Relaxed crystal structures

CaAcPt4 (F-43m), relaxed in r2SCAN:
{"group": "F-43m", "cell": {"a": 7.819}, "sites": [["Ca", "4a", 0, 0, 0], ["Ac", "4c", 0.25, 0.25, 0.25], ["Pt", "16e", 0.6257, 0.6257, 0.6257]]}

AcAg4Tl (F-43m), relaxed in r2SCAN:
{"group": "F-43m", "cell": {"a": 8.127}, "sites": [["Ac", "4a", 0, 0, 0], ["Ag", "16e", 0.6245, 0.6245, 0.6245], ["Tl", "4c", 0.25, 0.25, 0.25]]}

NaCaPt4 (F-43m), relaxed in r2SCAN:
{"group": "F-43m", "cell": {"a": 7.577}, "sites": [["Na", "4a", 0, 0, 0], ["Ca", "4c", 0.25, 0.25, 0.25], ["Pt", "16e", 0.6252, 0.6252, 0.6252]]}

LiNiBe4 (F-43m), relaxed in r2SCAN:
{"group": "F-43m", "cell": {"a": 5.959}, "sites": [["Ni", "4a", 0, 0, 0], ["Be", "16e", 0.6259, 0.6259, 0.6259], ["Li", "4c", 0.25, 0.25, 0.25]]}
